Relaxed crystal structures

La3Ni3Cu (Cmcm), relaxed in r2SCAN:
{"group": "Cmcm", "cell": {"a": 4.32, "b": 9.862, "c": 13.426}, "sites": [["La", "4c", 0, -0.003, 0.25], ["La", "8f", 0, 0.2798, 0.1029], ["Ni", "4c", 0, 0.6982, 0.25], ["Ni", "8f", 0, 0.4344, 0.5815], ["Cu", "4a", 0, 0, 0]]}

La3Cu3Zn (Cmcm), relaxed in r2SCAN:
{"group": "Cmcm", "cell": {"a": 4.396, "b": 10.518, "c": 13.695}, "sites": [["La", "4c", 0, -0.0069, 0.25], ["La", "8f", 0, 0.2782, 0.1024], ["Cu", "4c", 0, 0.6888, 0.25], ["Cu", "8f", 0, 0.4353, 0.5852], ["Zn", "4a", 0, 0, 0]]}

La3NiZn3 (Cmcm), relaxed in r2SCAN:
{"group": "Cmcm", "cell": {"a": 4.213, "b": 11.352, "c": 13.771}, "sites": [["La", "4c", 0, -0.0011, 0.25], ["La", "8f", 0, 0.2748, 0.1127], ["Ni", "4c", 0, 0.6907, 0.25], ["Zn", "8f", 0, 0.4343, 0.5848], ["Zn", "4a", 0, 0, 0]]}

La3Ni3Sn (P63/m), relaxed in r2SCAN:
{"group": "P6_3/m", "cell": {"a": 9.812, "c": 4.119}, "sites": [["La", "6h", 0.3684, 0.0577, 0.25], ["Ni", "6h", 0.0171, 0.8662, 0.25], ["Sn", "2c", "1/3", "2/3", 0.25]]}

La3Ni3Sn (Cmcm), relaxed in r2SCAN:
{"group": "Cmcm", "cell": {"a": 4.281, "b": 10.336, "c": 14.247}, "sites": [["La", "4c", 0, 0.0094, 0.25], ["La", "8f", 0, 0.2921, 0.1033], ["Ni", "4c", 0, 0.7065, 0.25], ["Ni", "8f", 0, 0.413, 0.602], ["Sn", "4a", 0, 0, 0]]}

La3CoGe3 (Imm2), relaxed in r2SCAN:
{"group": "Imm2", "cell": {"a": 4.274, "b": 4.423, "c": 18.375}, "sites": [["La", "2a", 0, 0, 0], ["La", "2a", 0, 0, 0.3632], ["La", "2b", 0, 0.5, 0.6783], ["Co", "2b", 0, 0.5, 0.1042], ["Ge", "2a", 0, 0, 0.5462], ["Ge", "2a", 0, 0, 0.8209], ["Ge", "2b", 0, 0.5, 0.2322]]}
